Relaxed surfaces of Pt3Sb (I4/mmm)

Miller indices refer to the conventional cell with roughly a = 4.0 Å, c = 17.2 Å. A slab's termination, or an adsorbate's site, needn't be the most stable one. Unless it was free, the lattice is the bulk crystal's, which may come from another functional.

A (105) slab (48 Pt and 16 Sb atoms), relaxed in RPBE with the first 26 atoms held:
64
Lattice="8.0218 0 0 -2.0055 13.2954 0 0 0 24.8151" pbc="T T F"
Sb 0 7.29 10.716
Sb 4.011 7.29 10.716
Pt 0 10.112 10.903
Pt 4.011 10.112 10.903
Pt 0 13.19 11.384
Pt 4.011 13.19 11.384
Pt 2.005 2.708 11.562
Pt 6.016 2.708 11.562
Pt 2.005 5.522 11.739
Pt 6.016 5.522 11.739
Pt 2.005 8.599 12.22
Pt 6.016 8.599 12.22
Sb 2.005 11.421 12.408
Sb 6.016 11.421 12.408
Pt 0 1.195 12.879
Pt 4.011 1.195 12.879
Sb 0 4.265 13.35
Sb 4.011 4.265 13.35
Pt 0 7.087 13.537
Pt 4.011 7.087 13.537
Pt 0 10.165 14.018
Pt 4.011 10.165 14.018
Pt 0 12.978 14.196
Pt 4.011 12.978 14.196
Pt 2.005 2.497 14.373
Pt 6.016 2.497 14.373
Sb 4.001 1.703 7.444
Sb -0.077 4.611 7.607
Sb -0.083 10.726 8.037
Pt 0.097 7.307 8.052
Pt 3.804 7.382 8.118
Sb 4.014 10.7 8.097
Pt 2.206 0.083 8.597
Pt 5.818 0.144 8.603
Pt 5.948 2.988 8.749
Pt 6.023 8.872 8.683
Pt 1.91 9.152 8.746
Pt 2.04 2.862 8.807
Pt 2.08 5.579 8.897
Pt 5.875 5.805 8.856
Pt 6 11.732 9.665
Sb -0.019 1.271 9.761
Pt 2.017 11.772 9.765
Pt -0.02 4.194 10.299
Pt 4.023 4.194 10.263
Pt 1.982 5.477 14.692
Sb 5.978 7.206 15.236
Pt 6.063 11.31 15.551
Pt 2.068 9.567 15.837
Pt 5.536 4.711 16.067
Pt 3.995 2.389 16.201
Pt -0.025 3.399 16.163
Pt -0.54 9.021 16.464
Pt 4.69 9.15 16.483
Pt 0.655 11.764 16.517
Pt 1.503 1.04 16.646
Pt -0.022 6.12 16.588
Pt 3.547 6.675 16.559
Pt 3.46 11.783 16.559
Pt 6.551 1.1 16.654
Sb 2.334 4.25 17.178
Sb 1.529 7.91 17.805
Sb 4.05 0.349 17.86
Sb 6.008 12.529 17.858

A (105) slab (48 Pt and 16 Sb atoms), relaxed in RPBE with the first 33 atoms held:
64
Lattice="8.0218 0 0 -2.0055 13.2954 0 0 0 24.8151" pbc="T T F"
Sb 4.001 1.703 6.194
Sb -0.077 4.611 6.357
Pt 0.097 7.307 6.802
Sb -0.083 10.726 6.787
Sb 4.014 10.7 6.847
Pt 3.804 7.382 6.868
Pt 2.206 0.083 7.347
Pt 5.818 0.144 7.353
Pt 6.023 8.872 7.433
Pt 5.948 2.988 7.499
Pt 1.91 9.152 7.496
Pt 2.04 2.862 7.557
Pt 2.08 5.579 7.647
Pt 5.875 5.805 7.606
Pt 6 11.732 8.415
Sb -0.019 1.271 8.511
Pt 2.017 11.772 8.515
Pt -0.02 4.194 9.049
Pt 4.023 4.194 9.013
Sb 0 7.29 9.466
Sb 4.011 7.29 9.466
Pt 0 10.112 9.653
Pt 4.011 10.112 9.653
Pt 0 13.19 10.134
Pt 4.011 13.19 10.134
Pt 2.005 2.708 10.312
Pt 6.016 2.708 10.312
Pt 2.005 5.522 10.489
Pt 6.016 5.522 10.489
Pt 2.005 8.599 10.97
Pt 6.016 8.599 10.97
Sb 2.005 11.421 11.158
Sb 6.016 11.421 11.158
Pt -0.003 1.278 11.523
Pt 4.027 1.046 11.612
Sb 4.017 3.913 11.842
Sb -0.047 4.03 12.129
Pt -0.07 6.983 12.265
Pt 4.004 7.146 12.289
Pt 0.054 9.912 12.506
Pt 3.999 10.028 12.518
Pt -0.202 12.808 12.837
Pt 4.2 12.904 12.844
Pt 2.075 2.253 13.106
Pt 5.955 2.446 13.125
Pt 2.11 5.276 13.189
Sb 5.943 6.762 14.061
Pt 6.07 10.904 14.163
Pt 2.045 9.41 14.262
Pt 0.113 3.138 14.87
Pt 3.979 2.346 15.032
Pt -0.503 8.706 14.968
Pt 4.572 8.784 15.011
Pt 5.76 4.4 15.121
Pt 0.645 11.541 15.1
Pt 3.465 11.569 15.109
Pt 0.296 5.922 15.21
Pt 6.535 0.901 15.328
Pt 3.469 6.117 15.326
Pt 1.55 0.794 15.36
Sb 2.222 3.926 16.262
Sb 1.744 7.875 16.346
Sb 5.98 12.241 16.408
Sb 4.056 0.119 16.459

A (105) slab (48 Pt and 16 Sb atoms), relaxed in RPBE with the first 33 atoms held:
64
Lattice="8.0218 0 0 -2.0055 13.2954 0 0 0 24.8151" pbc="T T F"
Sb 4.05 0.349 5.705
Sb 6.008 12.529 5.707
Sb 1.529 7.91 5.76
Sb 2.334 4.25 6.388
Pt 1.503 1.04 6.919
Pt 6.551 1.1 6.911
Pt -0.022 6.12 6.977
Pt 3.547 6.675 7.006
Pt 0.655 11.764 7.049
Pt 3.46 11.783 7.006
Pt -0.54 9.021 7.102
Pt 4.69 9.15 7.082
Pt 3.995 2.389 7.364
Pt -0.025 3.399 7.402
Pt 5.536 4.711 7.498
Pt 2.068 9.567 7.728
Pt 6.063 11.31 8.014
Sb 5.978 7.206 8.329
Pt 1.982 5.477 8.873
Pt 2.005 2.497 9.192
Pt 6.016 2.497 9.192
Pt 0 12.978 9.369
Pt 4.011 12.978 9.369
Pt 0 10.165 9.547
Pt 4.011 10.165 9.547
Pt 0 7.087 10.028
Pt 4.011 7.087 10.028
Sb 0 4.265 10.215
Sb 4.011 4.265 10.215
Pt 0 1.195 10.686
Pt 4.011 1.195 10.686
Sb 2.005 11.421 11.158
Sb 6.016 11.421 11.158
Pt 1.998 8.745 11.015
Pt 6.012 8.67 11.166
Pt 6.01 5.589 11.655
Pt 2.118 2.835 11.871
Pt 2.01 5.906 11.867
Pt 5.988 2.674 11.988
Pt 0.026 13.206 12.128
Pt 3.967 13.154 12.103
Pt -0.01 10.094 12.737
Sb -0.063 7.441 12.786
Sb 4.077 7.407 12.766
Pt 4.019 10.046 12.757
Pt 0.012 4.27 13.091
Pt 4.04 4.315 13.194
Sb -0.007 1.336 13.693
Pt 2.035 11.795 13.791
Pt 6.004 11.816 13.869
Pt 5.921 5.931 14.54
Pt 2.047 2.901 14.604
Pt 2.081 5.604 14.631
Pt 5.964 3.109 14.736
Pt 2.224 0.132 14.906
Pt 5.834 0.251 14.861
Pt 6.016 8.928 14.896
Pt 1.96 9.245 14.894
Pt 3.793 7.406 15.375
Pt 0.134 7.381 15.457
Sb -0.089 10.786 15.548
Sb 4.054 10.829 15.509
Sb -0.091 4.685 15.852
Sb 4.008 1.798 16.013

A (105) slab with CO added as an adsorbate (1 C, 1 O, 48 Pt and 16 Sb atoms), relaxed in RPBE with the first 33 atoms held:
66
Lattice="8.0218 0 0 -2.0055 13.2954 0 0 0 24.8151" pbc="T T F"
Sb 4.001 1.703 6.194
Sb -0.077 4.611 6.357
Pt 0.097 7.307 6.802
Sb -0.083 10.726 6.787
Sb 4.014 10.7 6.847
Pt 3.804 7.382 6.868
Pt 2.206 0.083 7.347
Pt 5.818 0.144 7.353
Pt 6.023 8.872 7.433
Pt 5.948 2.988 7.499
Pt 1.91 9.152 7.496
Pt 2.04 2.862 7.557
Pt 2.08 5.579 7.647
Pt 5.875 5.805 7.606
Pt 6 11.732 8.415
Sb -0.019 1.271 8.511
Pt 2.017 11.772 8.515
Pt -0.02 4.194 9.049
Pt 4.023 4.194 9.013
Sb 0 7.29 9.466
Sb 4.011 7.29 9.466
Pt 0 10.112 9.653
Pt 4.011 10.112 9.653
Pt 0 13.19 10.134
Pt 4.011 13.19 10.134
Pt 2.005 2.708 10.312
Pt 6.016 2.708 10.312
Pt 2.005 5.522 10.489
Pt 6.016 5.522 10.489
Pt 2.005 8.599 10.97
Pt 6.016 8.599 10.97
Sb 2.005 11.421 11.158
Sb 6.016 11.421 11.158
Pt -0.025 1.24 11.524
Pt 4.033 1.157 11.564
Sb 4.099 3.955 11.846
Sb -0.078 4.048 12.08
Pt -0.044 6.922 12.204
Pt 4.054 7.103 12.242
Pt 0.111 10.081 12.618
Pt 3.936 10.092 12.578
Pt 0.052 12.927 12.832
Pt 3.901 12.957 12.901
Pt 2.081 2.337 13.086
Pt 2.193 5.244 13.18
Pt 5.868 2.484 13.306
Pt 1.94 8.143 13.777
Sb 5.999 6.896 14.007
Pt 6.016 11.442 14.076
Pt 0.041 0.903 14.397
Pt 0.249 3.532 14.838
Pt 4.402 8.756 15.041
Pt -0.624 8.963 15.049
Pt 0.39 6.294 15.102
Pt 3.395 11.351 15.097
Pt 3.459 3.457 15.156
Pt 5.855 4.601 15.165
Pt 0.583 11.464 15.204
Pt 2.808 0.889 15.312
Sb 5.551 0.747 15.43
Pt 3.487 6.197 15.362
Sb 1.899 9.263 16.223
Sb 5.718 10.503 16.495
Sb 1.752 4.67 16.726
C 0.622 12.805 16.719
O 0.505 12.752 17.899
